Relaxed structures from a DFT study of gaseous CCl2; name: dichloromethylene

They can include metastable forms and fragments. An ion may have rearranged or come apart. Learned potentials proposed many of the starting structures.

The neutral form of CCl2 (1 C and 2 Cl atoms, singlet), relaxed in ωB97X-D3(BJ):
3
pbc="F F F"
C -0.416 0.381 -0.339
Cl -0.564 -1.306 -0.135
Cl 0.98 0.925 0.474

The cation of CCl2 (1 C and 2 Cl atoms, charge +1, doublet), relaxed in ωB97X-D3(BJ):
3
pbc="F F F"
C -0.246 0.245 -0.198
Cl -0.735 -1.259 -0.243
Cl 0.981 1.014 0.44

The anion of CCl2 (1 C and 2 Cl atoms, charge -1, doublet), relaxed in ωB97X-D3(BJ):
3
pbc="F F F"
C -0.469 0.474 -0.377
Cl -0.631 -1.368 -0.159
Cl 1.1 0.895 0.536
